Relaxed structures: P63/mmc CuS(0001) on Fm-3m HfN(100)

5 cells of CuS(0001) on 6 of HfN(100), with [1-100] along [011]; the film is strained by +2.0% and −1.8% in the plane and +0.0% along its normal. The learned potential PET-MAD placed the film on the substrate, for up to three pairs of terminations. DFT then relaxed up to 6 Å on each side of the interface, with the rest of the substrate held and the rest of the film rigid, and the same atoms of each slab alone.

The interface (30 Cu, 36 Hf, 36 N and 30 S atoms), relaxed in r2SCAN+rVV10:
132
Lattice="-6.3839 0 0 -3.192 -9.5759 0 0 0 43.2" pbc="T T F"
N -6.377 -6.384 7.608
N -3.185 -6.384 7.608
N -6.377 -3.192 7.608
N -3.185 -3.192 7.608
N -6.377 0 7.608
N -3.185 0 7.608
Hf -7.975 -7.98 7.809
Hf -4.783 -7.98 7.809
Hf -7.975 -4.788 7.809
Hf -4.783 -4.788 7.809
Hf -4.783 -1.596 7.809
Hf -1.591 -1.596 7.809
N -7.976 -7.981 9.947
N -4.784 -7.981 9.947
N -7.976 -4.789 9.947
N -4.784 -4.789 9.947
N -4.784 -1.597 9.947
N -1.592 -1.597 9.947
Hf -6.382 -6.385 9.968
Hf -3.19 -6.385 9.968
Hf -6.382 -3.193 9.968
Hf -3.19 -3.193 9.968
Hf -6.382 -0.001 9.968
Hf -3.19 -0.001 9.968
Hf -7.98 -7.98 12.22
Hf -4.788 -7.98 12.22
N -6.384 -6.384 12.22
N -3.192 -6.384 12.22
Hf -4.788 -4.788 12.22
Hf -1.596 -4.788 12.22
N -6.384 -3.192 12.22
N -3.192 -3.192 12.22
Hf -4.788 -1.596 12.22
Hf -1.596 -1.596 12.22
N -3.192 0 12.22
N 0 0 12.22
N -4.786 -4.79 14.448
N -1.594 -1.595 14.448
Hf -6.383 -9.574 14.474
N -7.98 -7.978 14.462
N -4.784 -7.981 14.456
Hf -6.381 -6.386 14.473
Hf -3.192 -6.382 14.484
N -7.979 -4.791 14.452
Hf -6.381 -3.197 14.486
Hf -3.192 -3.187 14.486
N -4.787 -1.592 14.451
Hf -6.382 -0.002 14.484
Hf -7.95 -7.983 16.746
Hf -4.809 -7.977 16.747
Hf -7.964 -4.795 16.733
Hf -4.796 -4.798 16.733
Hf -4.774 -1.593 16.732
Hf -1.603 -1.584 16.733
N -9.569 -9.571 16.784
N -6.383 -6.384 16.816
N -3.184 -6.389 16.783
N -6.381 -3.191 16.824
N -3.187 -3.194 16.822
N -3.19 0 16.819
N -7.973 -7.978 18.927
N -4.774 -7.983 18.897
N -4.773 -4.813 18.873
N -1.604 -4.783 18.899
N -4.794 -1.6 18.895
N -1.581 -1.575 18.874
Hf -3.179 -6.367 19.122
Hf -6.371 -0.019 19.126
Hf -6.385 -3.223 19.197
Hf -3.191 -3.162 19.187
Hf -6.38 -9.575 19.442
Hf -6.382 -6.385 19.455
S -6.312 -4.298 21.432
S -3.123 -2.126 21.434
S -6.293 -7.994 21.474
S -3.203 -6.052 21.523
S -6.392 -0.382 21.521
Cu -7.438 -6.146 22.211
Cu -4.167 -4.038 22.182
Cu -0.979 -2.389 22.18
Cu -4.242 -0.27 22.206
Cu -4.152 -8.006 22.294
S -7.365 -6.1 24.448
S -4.155 -4.139 24.424
S -0.963 -2.297 24.423
S -4.172 -0.335 24.444
S -4.161 -8.008 24.504
Cu -6.326 -8.005 25.118
Cu -3.143 -6.058 25.099
Cu -6.302 -4.198 25.097
Cu -3.111 -2.235 25.094
Cu -6.333 -0.379 25.099
Cu -8.554 -8.002 27.524
S -6.383 -8.001 27.523
Cu -5.362 -6.087 27.524
S -3.191 -6.086 27.523
S -6.383 -4.171 27.523
Cu -2.17 -4.171 27.524
Cu -5.362 -2.256 27.524
S -3.191 -2.256 27.523
S -6.383 -0.341 27.523
Cu -2.17 -0.341 27.524
Cu -6.407 -8 29.848
Cu -3.215 -6.085 29.848
Cu -6.407 -4.17 29.848
Cu -3.215 -2.255 29.848
Cu -6.407 -0.339 29.848
S -4.245 -8 30.543
S -7.437 -6.085 30.543
S -4.245 -4.169 30.543
S -1.053 -2.254 30.543
S -4.245 -0.339 30.543
S -4.234 -8.007 32.64
S -7.426 -6.092 32.64
S -4.234 -4.177 32.64
S -1.042 -2.261 32.64
S -4.234 -0.346 32.64
Cu -8.452 -8.005 33.381
Cu -5.26 -6.09 33.381
Cu -2.068 -4.174 33.381
Cu -5.26 -2.259 33.381
Cu -2.068 -0.344 33.381
S -8.464 -8.01 35.657
Cu -6.294 -8.009 35.668
S -5.272 -6.094 35.657
Cu -3.102 -6.094 35.668
Cu -6.294 -4.179 35.668
S -2.08 -4.179 35.657
S -5.272 -2.264 35.657
Cu -3.102 -2.264 35.668
Cu -6.294 -0.348 35.668
S -2.08 -0.349 35.657

The strained slab of P63/mmc CuS(0001) alone (30 Cu and 30 S atoms), relaxed in r2SCAN+rVV10:
60
Lattice="-6.3839 0 0 -3.192 -9.5759 0 0 0 26.88" pbc="T T F"
Cu -8.371 -7.99 6.681
Cu -5.179 -6.075 6.681
Cu -1.987 -4.16 6.681
Cu -5.179 -2.244 6.681
Cu -1.987 -0.329 6.681
S -4.162 -7.989 6.878
S -7.354 -6.073 6.878
S -4.162 -4.158 6.877
S -0.971 -2.243 6.878
S -4.162 -0.328 6.877
S -4.159 -7.982 9.048
S -7.351 -6.067 9.048
S -4.159 -4.152 9.048
S -0.967 -2.237 9.048
S -4.159 -0.321 9.048
Cu -6.332 -7.98 9.77
Cu -3.139 -6.064 9.77
Cu -6.331 -4.15 9.77
Cu -3.139 -2.234 9.77
Cu -6.331 -0.319 9.77
Cu -8.498 -8.006 12.058
S -6.328 -8.005 12.057
Cu -5.306 -6.09 12.058
S -3.136 -6.09 12.057
S -6.328 -4.175 12.057
Cu -2.114 -4.175 12.058
Cu -5.306 -2.26 12.058
S -3.136 -2.26 12.057
S -6.328 -0.345 12.057
Cu -2.114 -0.345 12.058
Cu -6.352 -8.004 14.382
Cu -3.16 -6.089 14.382
Cu -6.352 -4.174 14.382
Cu -3.16 -2.258 14.382
Cu -6.352 -0.343 14.382
S -4.189 -8.004 15.077
S -7.381 -6.088 15.077
S -4.189 -4.173 15.077
S -0.997 -2.258 15.077
S -4.189 -0.343 15.077
S -4.178 -8.011 17.174
S -7.37 -6.096 17.174
S -4.178 -4.181 17.174
S -0.986 -2.265 17.174
S -4.178 -0.35 17.174
Cu -8.397 -8.009 17.915
Cu -5.205 -6.093 17.915
Cu -2.013 -4.178 17.915
Cu -5.205 -2.263 17.915
Cu -2.013 -0.348 17.915
S -8.409 -8.014 20.19
Cu -6.239 -8.013 20.202
S -5.217 -6.098 20.19
Cu -3.047 -6.098 20.202
Cu -6.239 -4.183 20.202
S -2.025 -4.183 20.19
S -5.217 -2.268 20.19
Cu -3.047 -2.267 20.202
Cu -6.239 -0.352 20.202
S -2.025 -0.353 20.19

The interface (30 Cu, 36 Hf, 36 N and 30 S atoms), relaxed in r2SCAN+rVV10:
132
Lattice="-6.3839 0 0 -3.192 -9.5759 0 0 0 40.96" pbc="T T F"
N -6.377 -6.384 6.781
N -3.185 -6.384 6.781
N -6.377 -3.192 6.781
N -3.185 -3.192 6.781
N -6.377 0 6.781
N -3.185 0 6.781
Hf -7.975 -7.98 6.982
Hf -4.783 -7.98 6.982
Hf -7.975 -4.788 6.982
Hf -4.783 -4.788 6.982
Hf -4.783 -1.596 6.982
Hf -1.591 -1.596 6.982
N -7.976 -7.981 9.12
N -4.784 -7.981 9.12
Hf -6.382 -6.385 9.142
Hf -3.19 -6.385 9.142
N -7.976 -4.789 9.12
N -4.784 -4.789 9.12
Hf -6.382 -3.193 9.142
Hf -3.19 -3.193 9.142
N -4.784 -1.597 9.12
N -1.592 -1.597 9.12
Hf -6.382 -0.001 9.142
Hf -3.19 -0.001 9.142
Hf -7.98 -7.98 11.393
Hf -4.788 -7.98 11.393
N -6.384 -6.384 11.393
N -3.192 -6.384 11.393
Hf -4.788 -4.788 11.393
Hf -1.596 -4.788 11.393
N -6.384 -3.192 11.393
N -3.192 -3.192 11.393
Hf -4.788 -1.596 11.393
Hf -1.596 -1.596 11.393
N -3.192 0 11.393
N 0 0 11.393
N -7.978 -7.979 13.596
N -4.782 -7.981 13.599
N -7.977 -4.787 13.595
N -4.783 -4.789 13.598
N -4.784 -1.596 13.596
N -1.591 -1.596 13.598
Hf -6.379 -6.384 13.685
Hf -3.189 -6.383 13.675
Hf -6.378 -3.193 13.684
Hf -3.189 -3.191 13.683
Hf -6.38 -0.001 13.676
Hf -3.187 0.001 13.685
Hf -7.972 -7.98 15.872
Hf -4.782 -7.979 15.874
Hf -7.971 -4.793 15.873
Hf -4.781 -4.787 15.875
Hf -4.779 -1.592 15.873
Hf -1.588 -1.597 15.876
N -6.373 -9.574 16.044
N -3.185 -6.384 15.979
N -6.376 -3.193 16.015
N -3.183 -3.192 16.009
N -6.377 0 15.982
N -6.374 -6.386 16.05
N -8 -7.978 18.058
N -4.751 -7.981 18.076
N -4.76 -4.777 18.077
N -1.6 -4.801 18.063
N -4.785 -1.582 18.066
N -1.571 -1.609 18.076
Hf -3.187 -6.378 18.234
Hf -6.378 -0.009 18.236
Hf -6.372 -9.556 18.295
Hf -6.373 -6.398 18.307
Hf -6.373 -3.215 18.258
Hf -3.181 -3.171 18.254
S -6.499 -8.035 20.627
S -3.259 -6.109 20.746
S -6.496 -4.251 20.674
S -3.299 -2.258 20.691
S -6.459 -0.405 20.74
Cu -8.669 -8.049 21.133
Cu -5.439 -6.147 21.098
Cu -2.28 -4.162 21.131
Cu -5.471 -2.35 21.117
Cu -2.255 -0.352 21.095
Cu -5.947 -8.044 22.974
Cu -2.73 -6.136 23.041
Cu -5.93 -4.207 22.99
Cu -2.735 -2.304 23
Cu -5.923 -0.373 23.036
S -3.785 -8.044 23.697
S -6.957 -6.127 23.686
S -3.773 -4.215 23.693
S -6.962 -2.297 23.692
S -3.766 -0.385 23.687
S -3.782 -8.042 25.806
S -6.974 -6.127 25.806
S -3.783 -4.211 25.806
S -6.974 -2.296 25.806
S -3.783 -0.381 25.806
Cu -8.005 -8.041 26.502
Cu -4.813 -6.125 26.502
Cu -1.621 -4.21 26.502
Cu -4.813 -2.295 26.502
Cu -1.621 -0.38 26.502
S -8.031 -8.043 28.826
Cu -5.861 -8.043 28.825
S -4.839 -6.128 28.826
Cu -2.669 -6.127 28.825
Cu -5.861 -4.212 28.825
S -1.647 -4.213 28.826
S -4.839 -2.297 28.826
Cu -2.669 -2.297 28.825
Cu -5.861 -0.382 28.825
S -1.647 -0.382 28.826
Cu -8.035 -8.036 31.133
Cu -4.843 -6.121 31.133
Cu -1.651 -4.206 31.133
Cu -4.843 -2.291 31.133
Cu -1.651 -0.376 31.133
S -3.818 -8.037 31.819
S -7.01 -6.122 31.819
S -3.818 -4.206 31.819
S -7.01 -2.291 31.819
S -3.818 -0.376 31.819
S -3.857 -8.066 34.004
S -7.049 -6.151 34.004
S -3.857 -4.236 34.004
S -7.049 -2.321 34.004
S -3.857 -0.406 34.004
Cu -6.029 -8.064 34.201
Cu -2.837 -6.149 34.201
Cu -6.029 -4.234 34.201
Cu -2.837 -2.319 34.201
Cu -6.029 -0.404 34.201

The strained slab of P63/mmc CuS(0001) alone (30 Cu and 30 S atoms), relaxed in r2SCAN+rVV10:
60
Lattice="-6.3839 0 0 -3.192 -9.5759 0 0 0 26.88" pbc="T T F"
Cu -8.064 -8.033 6.7
S -5.899 -8.032 6.676
Cu -4.872 -6.117 6.701
S -2.707 -6.117 6.676
S -5.899 -4.201 6.675
Cu -1.68 -4.203 6.704
Cu -4.871 -2.287 6.703
S -2.707 -2.286 6.676
S -5.899 -0.371 6.676
Cu -1.68 -0.372 6.7
Cu -5.87 -8.038 8.945
Cu -2.678 -6.123 8.945
Cu -5.87 -4.208 8.944
Cu -2.678 -2.293 8.945
Cu -5.87 -0.378 8.945
S -3.712 -8.044 9.713
S -6.904 -6.129 9.713
S -3.712 -4.213 9.713
S -6.904 -2.298 9.713
S -3.712 -0.383 9.713
S -3.707 -8.038 11.807
S -6.899 -6.122 11.807
S -3.707 -4.207 11.807
S -6.899 -2.292 11.807
S -3.707 -0.377 11.807
Cu -7.929 -8.037 12.502
Cu -4.737 -6.121 12.502
Cu -1.545 -4.206 12.502
Cu -4.737 -2.291 12.502
Cu -1.545 -0.376 12.502
S -7.955 -8.039 14.826
Cu -5.785 -8.038 14.825
S -4.764 -6.124 14.826
Cu -2.593 -6.123 14.825
Cu -5.785 -4.208 14.825
S -1.572 -4.209 14.826
S -4.764 -2.293 14.826
Cu -2.593 -2.293 14.825
Cu -5.785 -0.378 14.825
S -1.572 -0.378 14.826
Cu -7.959 -8.032 17.133
Cu -4.767 -6.117 17.133
Cu -1.575 -4.202 17.133
Cu -4.767 -2.287 17.133
Cu -1.575 -0.371 17.133
S -3.742 -8.033 17.82
S -6.934 -6.118 17.82
S -3.742 -4.202 17.82
S -6.934 -2.287 17.82
S -3.742 -0.372 17.82
S -3.781 -8.062 20.005
S -6.973 -6.147 20.005
S -3.781 -4.232 20.005
S -6.973 -2.317 20.005
S -3.781 -0.402 20.005
Cu -5.954 -8.06 20.201
Cu -2.762 -6.145 20.201
Cu -5.954 -4.23 20.201
Cu -2.762 -2.315 20.201
Cu -5.954 -0.4 20.201
